Relaxed structures from a DFT study of Zn on Mo's site at the 1/2⟨111⟩ screw dislocation in Mo (Im-3m)

They can include metastable forms and reference structures, such as a clean host or a free molecule. Learned potentials proposed many of the starting structures, and made any amorphous part.

The defect in the dipole's cell (Mo692Zn), relaxed in PBEsol with the first 510 atoms held:
693
Lattice="26.8772 -24.396 1.3538 26.8772 24.396 -1.3538 0 0 8.1315" pbc="T T T"
Mo 27.551 21.079 -1.038
Mo 14.741 12.197 -0.55
Mo 18.612 9.994 -0.378
Mo 18.611 14.401 -0.379
Mo 18.619 5.584 -0.28
Mo 22.465 7.778 -0.258
Mo 26.304 9.98 -0.275
Mo 22.466 12.197 -0.3
Mo 26.304 14.414 -0.275
Mo 22.464 16.616 -0.258
Mo 30.125 16.645 -0.294
Mo 30.104 3.303 -0.164
Mo 26.291 5.543 -0.197
Mo 26.291 18.851 -0.195
Mo 30.104 21.093 -0.162
Mo 18.591 1.157 -0.052
Mo 9.552 3.385 -0.087
Mo 22.445 3.35 -0.132
Mo 26.25 1.105 -0.048
Mo 26.25 23.29 -0.046
Mo 9.573 7.785 0.066
Mo 33.864 -3.379 0.217
Mo 18.54 -3.298 0.217
Mo 37.721 -1.165 0.218
Mo 14.756 -1.093 0.219
Mo 46.767 -3.369 0.291
Mo 13.46 5.582 0.335
Mo 13.452 9.99 0.295
Mo 42.921 -1.168 0.367
Mo 4.481 -1.073 0.375
Mo 50.574 -1.123 0.409
Mo 46.715 1.072 0.525
Mo 8.275 1.167 0.533
Mo 17.328 7.789 0.514
Mo 17.321 12.197 0.467
Mo 37.745 -9.991 0.606
Mo 37.737 -5.582 0.565
Mo 4.43 3.369 0.609
Mo 21.183 9.991 0.593
Mo 25.027 12.197 0.622
Mo 21.183 14.403 0.593
Mo 28.854 14.42 0.602
Mo 13.476 1.164 0.683
Mo 17.332 3.379 0.684
Mo 28.844 5.531 0.683
Mo 21.181 5.573 0.682
Mo 25.023 7.767 0.661
Mo 25.022 16.627 0.661
Mo 21.18 18.821 0.681
Mo 28.843 18.864 0.685
Mo 41.624 -7.786 0.834
Mo 10.882 -3.336 0.824
Mo 28.804 1.088 0.845
Mo 24.998 3.333 0.777
Mo 8.274 5.585 0.841
Mo 24.997 21.062 0.779
Mo 24.946 -1.106 0.948
Mo 21.143 1.14 0.86
Mo 28.752 -3.35 1.032
Mo 41.644 -3.385 0.987
Mo 32.605 -1.158 0.952
Mo 17.288 -1.068 1.019
Mo 24.905 -18.852 1.096
Mo 45.495 -5.585 1.072
Mo 24.905 -5.544 1.097
Mo 21.092 -3.304 1.065
Mo 12.16 3.405 1.129
Mo 12.16 7.783 1.13
Mo 32.578 -18.811 1.182
Mo 28.732 -16.617 1.158
Mo 24.893 -14.415 1.175
Mo 28.731 -12.198 1.2
Mo 24.893 -9.98 1.175
Mo 21.071 -7.75 1.196
Mo 28.732 -7.779 1.159
Mo 32.578 -5.584 1.18
Mo 49.321 -3.351 1.222
Mo 7.031 -1.067 1.238
Mo 32.585 -14.402 1.279
Mo 32.585 -9.994 1.279
Mo 36.428 -3.385 1.264
Mo 45.468 -1.158 1.301
Mo 16.033 9.992 1.327
Mo 16.033 14.403 1.326
Mo 36.455 -12.198 1.45
Mo 36.449 -7.785 1.418
Mo 13.438 -3.337 1.432
Mo 3.176 1.141 1.397
Mo 49.269 1.088 1.41
Mo 16.046 5.584 1.418
Mo 19.9 7.787 1.502
Mo 23.747 9.985 1.53
Mo 19.897 12.197 1.456
Mo 27.58 12.197 1.513
Mo 23.747 14.409 1.53
Mo 19.899 16.607 1.502
Mo 31.394 18.871 1.538
Mo 40.328 -9.991 1.648
Mo 10.846 1.166 1.581
Mo 6.988 3.379 1.576
Mo 19.891 3.368 1.649
Mo 23.737 5.558 1.61
Mo 27.576 7.757 1.552
Mo 27.576 16.637 1.553
Mo 23.736 18.836 1.611
Mo 40.336 -5.583 1.687
Mo 31.358 1.073 1.729
Mo 16.045 1.166 1.726
Mo 27.551 3.316 1.671
Mo 27.551 21.079 1.672
Mo 27.5 -23.273 1.845
Mo 27.5 -1.123 1.845
Mo 23.697 1.122 1.766
Mo 23.645 -21.079 1.938
Mo 44.204 -7.79 1.866
Mo 23.645 -3.317 1.94
Mo 35.151 -1.167 1.885
Mo 19.838 -1.074 1.882
Mo 10.861 5.582 1.923
Mo 27.46 -18.837 2
Mo 27.46 -5.559 2.001
Mo 31.305 -3.369 1.962
Mo 44.208 -3.379 2.035
Mo 5.78 -3.297 2.04
Mo 40.35 -1.167 2.029
Mo 9.564 -1.092 2.039
Mo 23.621 -16.638 2.058
Mo 31.297 -16.608 2.109
Mo 27.449 -14.409 2.081
Mo 23.616 -12.198 2.098
Mo 27.449 -9.986 2.081
Mo 23.62 -7.758 2.059
Mo 31.297 -7.788 2.109
Mo 19.802 -5.525 2.075
Mo 15.989 -3.308 2.129
Mo 31.3 -12.198 2.155
Mo 35.15 -5.585 2.193
Mo 1.927 -1.089 2.201
Mo 48.02 -1.142 2.214
Mo 14.747 7.785 2.193
Mo 14.741 12.197 2.161
Mo 35.164 -14.403 2.285
Mo 35.163 -9.993 2.284
Mo 51.823 1.105 2.303
Mo 5.729 1.157 2.31
Mo 14.768 3.384 2.347
Mo 18.612 9.994 2.332
Mo 18.611 14.401 2.332
Mo 47.969 3.303 2.419
Mo 18.619 5.584 2.431
Mo 26.304 9.98 2.436
Mo 22.466 12.197 2.411
Mo 26.304 14.414 2.436
Mo 30.125 16.645 2.417
Mo 39.037 -12.198 2.483
Mo 39.036 -7.784 2.481
Mo 39.037 -3.406 2.482
Mo 12.159 -1.109 2.486
Mo 30.104 3.303 2.546
Mo 26.291 5.543 2.514
Mo 22.465 7.778 2.452
Mo 22.464 16.616 2.452
Mo 26.291 18.851 2.515
Mo 30.104 21.093 2.549
Mo 9.552 3.385 2.624
Mo 22.445 3.35 2.579
Mo 26.25 1.105 2.663
Mo 18.591 1.157 2.659
Mo 26.25 23.29 2.665
Mo 26.199 -21.062 2.832
Mo 42.922 -5.586 2.769
Mo 8.331 -3.307 2.838
Mo 26.198 -3.333 2.834
Mo 22.392 -1.089 2.766
Mo 30.053 -1.141 2.751
Mo 9.573 7.785 2.777
Mo 22.353 -18.865 2.926
Mo 30.016 -18.822 2.929
Mo 26.174 -16.628 2.949
Mo 26.174 -7.768 2.95
Mo 30.016 -5.574 2.929
Mo 22.352 -5.531 2.928
Mo 33.864 -3.379 2.928
Mo 18.54 -3.298 2.928
Mo 37.721 -1.165 2.929
Mo 14.756 -1.093 2.93
Mo 30.013 -14.404 3.018
Mo 26.17 -12.198 2.989
Mo 22.342 -9.975 3.01
Mo 30.013 -9.992 3.018
Mo 46.767 -3.369 3.001
Mo 13.46 5.582 3.046
Mo 13.452 9.99 3.005
Mo 33.869 -16.606 3.099
Mo 33.875 -12.198 3.144
Mo 33.869 -7.79 3.097
Mo 42.921 -1.168 3.078
Mo 4.481 -1.073 3.086
Mo 50.574 -1.123 3.12
Mo 46.715 1.072 3.236
Mo 8.275 1.167 3.243
Mo 17.328 7.789 3.224
Mo 17.321 12.197 3.178
Mo 37.745 -14.406 3.317
Mo 37.745 -9.991 3.316
Mo 37.737 -5.582 3.276
Mo 4.43 3.369 3.32
Mo 21.183 9.991 3.303
Mo 25.027 12.197 3.332
Mo 21.183 14.403 3.303
Mo 28.854 14.42 3.313
Mo 13.476 1.164 3.394
Mo 17.332 3.379 3.394
Mo 28.844 5.531 3.393
Mo 21.181 5.573 3.393
Mo 25.023 7.767 3.371
Mo 25.022 16.627 3.372
Mo 21.18 18.821 3.392
Mo 28.844 18.864 3.396
Mo 41.624 -7.786 3.545
Mo 10.882 -3.336 3.535
Mo 24.998 3.333 3.488
Mo 24.997 21.062 3.489
Mo 21.143 1.14 3.571
Mo 28.804 1.088 3.556
Mo 8.274 5.585 3.552
Mo 28.753 -21.045 3.743
Mo 28.752 -3.35 3.743
Mo 41.644 -3.385 3.697
Mo 32.605 -1.158 3.663
Mo 17.288 -1.068 3.73
Mo 24.946 -1.106 3.658
Mo 24.905 -18.852 3.806
Mo 45.495 -5.585 3.782
Mo 24.905 -5.544 3.808
Mo 21.092 -3.304 3.775
Mo 12.16 3.405 3.839
Mo 12.16 7.783 3.84
Mo 32.578 -18.811 3.893
Mo 28.732 -16.617 3.869
Mo 24.893 -14.415 3.885
Mo 28.731 -12.198 3.911
Mo 24.893 -9.98 3.886
Mo 21.071 -7.75 3.906
Mo 28.732 -7.779 3.869
Mo 32.578 -5.584 3.891
Mo 49.321 -3.351 3.932
Mo 7.031 -1.067 3.949
Mo 32.585 -14.402 3.989
Mo 32.585 -9.994 3.989
Mo 36.429 -3.385 3.975
Mo 45.468 -1.158 4.011
Mo 16.033 9.992 4.037
Mo 16.033 14.403 4.036
Mo 36.449 -7.785 4.129
Mo 13.438 -3.337 4.143
Mo 3.176 1.141 4.108
Mo 49.269 1.088 4.12
Mo 16.046 5.584 4.129
Mo 36.455 -12.198 4.161
Mo 19.9 7.787 4.213
Mo 23.747 9.985 4.24
Mo 19.897 12.197 4.166
Mo 27.58 12.197 4.223
Mo 23.747 14.409 4.24
Mo 19.899 16.607 4.212
Mo 31.394 18.871 4.248
Mo 10.846 1.166 4.292
Mo 6.988 3.379 4.286
Mo 23.737 5.558 4.321
Mo 27.576 7.757 4.262
Mo 27.576 16.637 4.264
Mo 23.736 18.836 4.321
Mo 40.328 -9.991 4.359
Mo 40.336 -5.583 4.398
Mo 31.358 1.073 4.439
Mo 16.045 1.166 4.437
Mo 27.551 3.316 4.381
Mo 19.891 3.368 4.359
Mo 27.551 21.079 4.383
Mo 23.697 1.122 4.476
Mo 27.5 -23.273 4.556
Mo 23.645 -21.079 4.649
Mo 44.204 -7.79 4.576
Mo 35.151 -1.167 4.596
Mo 19.838 -1.074 4.593
Mo 27.5 -1.123 4.556
Mo 10.861 5.582 4.634
Mo 27.46 -18.837 4.71
Mo 27.46 -5.559 4.711
Mo 31.305 -3.369 4.673
Mo 44.209 -3.379 4.746
Mo 23.645 -3.317 4.651
Mo 40.351 -1.167 4.739
Mo 9.564 -1.092 4.749
Mo 23.621 -16.638 4.768
Mo 31.297 -16.608 4.82
Mo 27.449 -14.409 4.792
Mo 23.616 -12.198 4.809
Mo 27.449 -9.986 4.792
Mo 23.62 -7.758 4.77
Mo 31.297 -7.788 4.819
Mo 19.802 -5.525 4.785
Mo 5.78 -3.298 4.751
Mo 15.989 -3.308 4.839
Mo 31.3 -12.198 4.865
Mo 35.15 -5.585 4.903
Mo 1.927 -1.089 4.911
Mo 48.02 -1.142 4.924
Mo 14.747 7.785 4.903
Mo 14.741 12.197 4.871
Mo 35.164 -14.403 4.996
Mo 35.163 -9.993 4.995
Mo 51.823 1.105 5.013
Mo 5.729 1.157 5.021
Mo 18.612 9.994 5.043
Mo 18.611 14.401 5.042
Mo 47.969 3.303 5.129
Mo 14.768 3.384 5.058
Mo 18.619 5.584 5.141
Mo 26.304 9.98 5.146
Mo 22.466 12.197 5.121
Mo 26.304 14.414 5.146
Mo 30.125 16.645 5.127
Mo 39.037 -12.198 5.193
Mo 39.036 -7.784 5.192
Mo 39.037 -3.406 5.193
Mo 12.159 -1.109 5.196
Mo 26.291 5.543 5.224
Mo 22.465 7.778 5.163
Mo 22.464 16.616 5.163
Mo 26.291 18.851 5.226
Mo 30.104 3.303 5.257
Mo 9.552 3.385 5.334
Mo 22.445 3.35 5.289
Mo 30.104 21.093 5.259
Mo 26.25 1.105 5.373
Mo 18.591 1.157 5.369
Mo 26.25 23.29 5.375
Mo 26.199 -21.062 5.543
Mo 42.922 -5.586 5.48
Mo 8.331 -3.307 5.549
Mo 26.198 -3.333 5.544
Mo 22.392 -1.089 5.476
Mo 30.053 -1.141 5.462
Mo 9.573 7.785 5.487
Mo 22.353 -18.865 5.636
Mo 30.016 -18.822 5.64
Mo 30.016 -5.574 5.639
Mo 22.352 -5.531 5.639
Mo 33.864 -3.379 5.638
Mo 18.54 -3.298 5.638
Mo 37.721 -1.164 5.639
Mo 14.756 -1.093 5.64
Mo 26.174 -16.628 5.66
Mo 30.013 -14.404 5.729
Mo 26.17 -12.198 5.7
Mo 22.342 -9.975 5.72
Mo 30.013 -9.992 5.729
Mo 26.174 -7.768 5.661
Mo 46.767 -3.369 5.712
Mo 13.452 9.99 5.716
Mo 33.869 -16.606 5.809
Mo 33.869 -7.79 5.808
Mo 42.921 -1.168 5.788
Mo 4.481 -1.073 5.796
Mo 50.574 -1.123 5.83
Mo 13.46 5.582 5.756
Mo 33.875 -12.198 5.854
Mo 46.715 1.072 5.946
Mo 17.328 7.789 5.935
Mo 17.321 12.197 5.888
Mo 37.745 -14.406 6.027
Mo 37.745 -9.991 6.027
Mo 37.737 -5.582 5.986
Mo 8.275 1.167 5.954
Mo 4.43 3.369 6.03
Mo 21.183 9.991 6.014
Mo 25.027 12.197 6.043
Mo 21.183 14.403 6.014
Mo 28.854 14.42 6.024
Mo 13.476 1.164 6.105
Mo 17.332 3.379 6.105
Mo 28.844 5.531 6.104
Mo 21.181 5.573 6.103
Mo 25.023 7.767 6.082
Mo 25.022 16.627 6.083
Mo 21.18 18.821 6.103
Mo 28.844 18.864 6.107
Mo 10.882 -3.336 6.245
Mo 24.998 3.333 6.198
Mo 24.997 21.062 6.2
Mo 41.624 -7.786 6.255
Mo 21.143 1.14 6.281
Mo 28.804 1.088 6.266
Mo 8.274 5.585 6.262
Mo 41.644 -3.385 6.408
Mo 32.605 -1.158 6.374
Mo 17.288 -1.068 6.44
Mo 24.946 -1.106 6.369
Mo 28.753 -21.045 6.454
Mo 24.905 -18.852 6.517
Mo 45.495 -5.585 6.493
Mo 24.905 -5.544 6.518
Mo 28.752 -3.35 6.453
Mo 21.092 -3.304 6.486
Mo 32.578 -18.811 6.603
Mo 28.732 -16.617 6.579
Mo 24.893 -14.415 6.596
Mo 28.731 -12.198 6.621
Mo 24.893 -9.98 6.596
Mo 21.071 -7.75 6.617
Mo 28.732 -7.779 6.58
Mo 32.578 -5.584 6.601
Mo 49.321 -3.351 6.643
Mo 12.16 3.405 6.55
Mo 12.16 7.783 6.551
Mo 32.585 -14.402 6.7
Mo 32.585 -9.994 6.7
Mo 36.428 -3.385 6.685
Mo 45.468 -1.158 6.722
Mo 7.031 -1.067 6.659
Mo 16.033 9.992 6.748
Mo 16.033 14.403 6.747
Mo 36.449 -7.785 6.839
Mo 3.176 1.141 6.819
Mo 49.269 1.088 6.83
Mo 16.046 5.584 6.839
Mo 36.455 -12.198 6.871
Mo 13.438 -3.337 6.854
Mo 19.9 7.787 6.924
Mo 19.897 12.197 6.877
Mo 27.58 12.197 6.934
Mo 19.899 16.607 6.923
Mo 10.846 1.166 7.003
Mo 6.988 3.379 6.997
Mo 23.737 5.558 7.032
Mo 27.576 7.757 6.973
Mo 23.747 9.985 6.951
Mo 23.747 14.409 6.951
Mo 27.576 16.637 6.974
Mo 23.736 18.836 7.032
Mo 31.394 18.871 6.959
Mo 40.328 -9.991 7.069
Mo 40.336 -5.583 7.108
Mo 31.358 1.073 7.149
Mo 16.045 1.166 7.148
Mo 27.551 3.316 7.092
Mo 19.891 3.368 7.07
Mo 23.697 1.122 7.187
Mo 27.5 -23.273 7.266
Mo 44.204 -7.79 7.287
Mo 35.152 -1.167 7.306
Mo 19.838 -1.074 7.304
Mo 27.5 -1.123 7.266
Mo 10.861 5.582 7.345
Mo 23.645 -21.079 7.359
Mo 27.46 -18.837 7.421
Mo 27.46 -5.559 7.421
Mo 31.305 -3.369 7.383
Mo 23.645 -3.317 7.361
Mo 40.351 -1.167 7.449
Mo 23.621 -16.638 7.479
Mo 31.297 -16.608 7.53
Mo 27.449 -14.409 7.502
Mo 23.616 -12.198 7.519
Mo 27.449 -9.986 7.502
Mo 23.62 -7.758 7.48
Mo 31.297 -7.788 7.529
Mo 19.802 -5.525 7.496
Mo 44.209 -3.379 7.457
Mo 5.78 -3.297 7.462
Mo 15.989 -3.308 7.55
Mo 9.564 -1.092 7.46
Mo 31.3 -12.198 7.575
Mo 35.15 -5.585 7.614
Mo 1.927 -1.089 7.622
Mo 48.02 -1.142 7.634
Mo 14.747 7.785 7.614
Mo 35.164 -14.403 7.705
Mo 35.163 -9.993 7.705
Mo 51.823 1.105 7.724
Mo 5.729 1.157 7.732
Mo 47.969 3.303 7.84
Mo 14.768 3.384 7.769
Mo 39.037 -12.198 7.903
Mo 39.036 -7.784 7.902
Mo 39.037 -3.406 7.904
Mo 12.159 -1.109 7.907
Mo 42.922 -5.586 8.191
Mo 22.392 -1.089 8.187
Mo 30.053 -1.141 8.172
Mo 26.199 -21.062 8.253
Mo 22.353 -18.865 8.346
Mo 30.016 -5.574 8.349
Mo 22.352 -5.531 8.349
Mo 8.33 -3.307 8.26
Mo 26.198 -3.333 8.254
Mo 30.016 -18.822 8.35
Mo 26.174 -16.628 8.37
Mo 30.013 -14.404 8.439
Mo 26.17 -12.198 8.41
Mo 22.342 -9.975 8.43
Mo 30.013 -9.992 8.439
Mo 26.174 -7.768 8.371
Mo 33.869 -16.606 8.519
Mo 33.869 -7.79 8.518
Mo 33.875 -12.198 8.564
Mo 37.745 -14.406 8.737
Mo 28.753 -21.045 9.164
Mo 37.74 12.21 -0.6
Mo 33.939 9.976 -0.435
Mo 33.946 14.417 -0.442
Mo 30.126 7.75 -0.294
Mo 30.128 12.197 -0.336
Mo 44.128 5.528 -0.097
Mo 40.314 3.341 0.076
Mo 40.284 7.816 0.12
Mo 40.286 12.153 0.134
Mo 36.501 9.982 0.347
Mo 36.49 5.547 0.411
Mo 36.49 14.412 0.351
Mo 14.706 -5.546 0.491
Mo 32.671 7.751 0.541
Mo 32.671 12.197 0.499
Mo 32.672 16.646 0.54
Mo 28.855 9.975 0.603
Mo 10.887 -7.776 0.749
Mo 36.441 1.092 0.683
Mo 32.658 3.297 0.685
Mo 46.678 5.525 0.718
Mo 42.864 3.309 0.772
Mo 42.853 7.757 0.916
Mo 7.065 -5.527 0.997
Mo 39.037 1.111 1.125
Mo 39.037 5.56 1.128
Mo 21.073 -16.646 1.193
Mo 21.07 -12.198 1.236
Mo 39.024 9.986 1.156
Mo 17.256 -14.42 1.339
Mo 17.25 -9.978 1.343
Mo 17.252 -5.529 1.258
Mo 35.211 7.759 1.346
Mo 35.21 12.197 1.313
Mo 35.217 16.638 1.339
Mo 31.399 9.973 1.45
Mo 13.432 -7.776 1.506
Mo 35.209 3.308 1.486
Mo 31.396 5.524 1.538
Mo 31.402 14.422 1.451
Mo 41.631 1.091 1.569
Mo 45.417 3.297 1.568
Mo 9.613 -5.544 1.764
Mo 41.574 5.56 1.839
Mo 41.589 9.981 1.897
Mo 37.759 7.77 2.115
Mo 37.758 12.198 2.101
Mo 19.801 -14.423 2.161
Mo 19.795 -9.974 2.162
Mo 37.759 3.342 2.176
Mo 15.978 -12.197 2.303
Mo 15.978 -7.761 2.275
Mo 33.952 9.976 2.27
Mo 33.949 14.419 2.267
Mo 44.164 1.068 2.372
Mo 33.948 5.528 2.352
Mo 30.124 7.748 2.415
Mo 30.126 12.199 2.373
Mo 12.16 -9.991 2.483
Mo 12.16 -5.558 2.483
Mo 33.909 1.068 2.592
Mo 44.126 5.528 2.614
Mo 40.315 3.341 2.788
Mo 40.315 7.769 2.851
Mo 22.341 -14.42 3.007
Mo 18.524 -16.644 3.067
Mo 18.524 -12.201 3.11
Mo 18.526 -7.75 3.071
Mo 36.499 5.56 3.127
Mo 36.485 9.982 3.069
Mo 36.498 14.399 3.068
Mo 14.706 -5.544 3.2
Mo 32.673 12.195 3.211
Mo 14.698 -9.998 3.253
Mo 32.673 7.752 3.253
Mo 28.856 9.975 3.313
Mo 32.671 16.646 3.251
Mo 36.442 1.091 3.395
Mo 32.656 3.297 3.396
Mo 46.678 5.525 3.427
Mo 10.886 -7.775 3.458
Mo 42.865 3.308 3.479
Mo 42.863 7.759 3.621
Mo 7.067 -5.529 3.707
Mo 39.04 1.111 3.832
Mo 39.036 5.561 3.838
Mo 39.051 9.986 3.81
Mo 21.073 -16.647 3.905
Mo 21.07 -12.196 3.948
Mo 17.252 -5.53 3.97
Mo 35.218 12.199 4.017
Mo 35.219 16.636 4.047
Mo 17.244 -14.42 4.05
Mo 17.248 -9.978 4.055
Mo 35.221 7.757 4.051
Mo 13.438 -12.198 4.22
Mo 13.434 -7.776 4.218
Mo 35.21 3.309 4.193
Mo 31.396 5.525 4.247
Mo 31.396 9.973 4.159
Mo 31.402 14.421 4.16
Mo 41.633 1.091 4.281
Mo 45.416 3.297 4.28
Mo 9.614 -5.543 4.476
Mo 41.583 5.547 4.555
Mo 41.573 9.981 4.619
Mo 37.79 7.816 4.846
Mo 37.787 12.153 4.833
Mo 19.798 -14.422 4.87
Mo 19.795 -9.974 4.871
Mo 37.76 3.342 4.888
Mo 15.986 -12.2 5.008
Mo 15.979 -7.759 4.982
Mo 33.941 9.976 4.982
Mo 33.946 14.418 4.979
Mo 44.166 1.066 5.082
Mo 33.946 5.528 5.063
Mo 30.124 7.75 5.127
Mo 30.126 12.198 5.085
Mo 12.159 -9.991 5.191
Mo 12.161 -5.559 5.192
Mo 33.909 1.068 5.304
Mo 44.129 5.529 5.323
Mo 40.314 3.342 5.497
Mo 40.335 7.759 5.55
Mo 22.342 -14.42 5.718
Mo 18.526 -16.646 5.779
Mo 18.525 -12.199 5.822
Mo 18.524 -7.751 5.783
Mo 36.491 5.548 5.829
Mo 36.457 9.982 5.774
Mo 36.491 14.411 5.769
Mo 14.707 -5.545 5.912
Mo 32.674 12.196 5.918
Mo 14.707 -9.985 5.97
Mo 32.674 7.751 5.96
Mo 28.852 9.975 6.024
Mo 32.672 16.645 5.961
Mo 36.442 1.093 6.105
Mo 32.657 3.298 6.106
Mo 46.679 5.525 6.139
Mo 10.887 -7.775 6.17
Mo 42.863 3.311 6.192
Mo 42.862 7.758 6.336
Mo 7.067 -5.529 6.418
Mo 39.038 1.112 6.544
Mo 39.036 5.561 6.549
Zn 39.037 9.98 6.548
Mo 21.071 -16.645 6.614
Mo 21.068 -12.198 6.657
Mo 17.254 -5.527 6.679
Mo 35.211 12.198 6.73
Mo 17.258 -14.42 6.755
Mo 17.25 -9.979 6.764
Mo 35.211 7.758 6.762
Mo 35.22 16.634 6.758
Mo 13.456 -12.186 6.92
Mo 13.432 -7.777 6.927
Mo 35.21 3.311 6.904
Mo 31.401 9.973 6.869
Mo 31.401 14.422 6.871
Mo 41.632 1.092 6.991
Mo 45.416 3.297 6.99
Mo 31.395 5.525 6.958
Mo 9.614 -5.545 7.185
Mo 41.582 5.547 7.268
Mo 41.618 9.982 7.324
Mo 37.739 7.759 7.547
Mo 19.796 -14.423 7.582
Mo 19.796 -9.974 7.582
Mo 37.76 3.342 7.599
Mo 15.986 -12.198 7.723
Mo 15.977 -7.763 7.695
Mo 44.164 1.068 7.792
Mo 33.945 5.529 7.774
Mo 12.159 -9.992 7.903
Mo 12.16 -5.558 7.904
Mo 33.908 1.066 8.014
Mo 22.345 -14.42 8.428
Mo 18.523 -16.645 8.491
Mo 18.522 -12.2 8.534
Mo 18.524 -7.751 8.493
Mo 14.706 -9.986 8.684
